Relaxed point defects in Cu2PLiSe4 (I-4)

Each is one defect in a periodic cell, named by the atoms that it adds and removes. Nearby atoms may have rearranged, and its site needn't be the most stable one. Unless it was free, the lattice is the bulk crystal's, which may come from another functional.

Cu in place of one Se atom (Cu13Li6P6Se23, charge -2, atomic moments summing to 0.8 μB), loosely relaxed in r2SCAN:
48
Lattice="2.7516 -8.2548 -5.5368 2.7516 8.2548 -5.5368 8.2548 -2.7516 5.5368" pbc="T T T"
Cu 5.495 0.029 -10.993
Cu 5.591 -2.932 -8.258
Li 8.232 -0.055 -8.346
Se 4.153 -1.37 -7.105
Se 6.768 1.372 -6.976
Se 4.156 4.279 -6.986
Se 9.83 -1.196 -6.887
Cu 8.5 -2.916 -5.815
P 5.418 -0.036 -5.815
Cu 2.82 -2.76 -5.567
P 5.684 -5.559 -5.509
Cu 7.91 2.687 -5.29
Se 6.668 -1.594 -4.771
Se 4.067 1.349 -4.69
Se 12.366 -1.155 -4.288
Se 4.313 -4.245 -4.243
Se 6.535 4.315 -4.171
Se 4.085 6.74 -4.193
Se 9.737 -4.132 -4.115
Se 6.946 -6.729 -4.009
Se 8.602 1.494 -3.326
Li 5.729 2.167 -3.039
Cu 7.436 -0.479 -2.901
Cu 3.028 0.121 -2.895
Cu 2.742 -5.369 -2.82
Li 10.957 -2.462 -2.763
Li 10.684 2.718 -2.803
Cu 8.095 5.417 -2.733
Cu 8.358 -5.381 -2.598
Li 5.629 -2.641 -2.615
Se 5.284 -0.246 -1.761
Se 4.242 3.836 -1.491
Se 9.672 -6.96 -1.377
Se 9.138 -1.394 -1.363
Se 1.7 1.246 -1.231
Cu 7.273 1.248 -1.218
Se 9.463 4.179 -1.179
Se 6.913 -4.24 -1.041
Cu 10.813 0.109 -0.334
P 2.714 -2.568 -0.126
P 8.242 -8.043 0.074
P 8.279 -2.862 0.144
P 8.211 2.75 0.068
Cu 5.714 0.003 0.491
Se 9.607 1.453 1.317
Se 9.683 -4.133 1.459
Se 7.031 -1.624 1.598
Li 8.49 -0.082 2.897

P in place of one Cu atom (Cu11Li6P7Se24, charge +3, atomic moments summing to 0.7 μB), loosely relaxed in r2SCAN:
48
Lattice="2.7516 -8.2548 -5.5368 2.7516 8.2548 -5.5368 8.2548 -2.7516 5.5368" pbc="T T T"
Cu 5.567 -2.789 -8.309
P 5.392 2.603 -8.332
Se 4.123 3.889 -7.12
Se 9.754 -1.412 -6.871
Se 6.749 1.453 -6.892
Se 6.803 -4.189 -6.836
Se 4.198 -1.59 -6.748
P 5.593 -5.608 -5.636
Cu 8.279 -2.798 -5.523
P 5.329 -0.208 -5.418
Se 9.393 1.276 -4.411
Se 6.921 -6.686 -4.253
Se 9.871 -4.176 -4.249
Se 6.812 -1.34 -4.204
Se 4.07 1.136 -4.198
Se 3.957 -4.287 -4.123
Se 12.503 -1.484 -4.098
Se 6.957 4.356 -4.073
Se 4.277 6.845 -4.027
Li 10.83 2.608 -2.952
Cu 8.266 -5.247 -2.898
Li 5.51 2.722 -2.893
Cu 8.178 -0.005 -2.782
Li 5.66 -8.11 -2.713
Li 5.306 -2.679 -2.68
Cu 2.64 -0.125 -2.709
Li 11.083 -2.853 -2.546
Se 9.368 -6.832 -1.431
Se 6.937 -4.007 -1.388
Se 9.456 -1.461 -1.383
Se 1.464 1.445 -1.362
Se 7.056 1.523 -1.353
Se 9.727 4.086 -1.287
Se 4.041 -1.263 -1.159
P 8.077 -8.117 -0.137
Cu 5.379 -5.281 -0.104
Cu 11.011 -0.152 -0.113
P 8.204 -2.718 -0.017
Cu 5.674 0.104 -0.001
P 8.398 2.761 -0.03
Cu 10.788 -5.598 0.076
Cu 0.208 -0.036 0.056
P 2.904 -2.599 0.217
Se 9.747 1.464 1.232
Se 9.472 -4.024 1.328
Se 6.972 -1.408 1.325
Li 8.298 0.164 2.755
Cu 5.739 -2.701 2.878
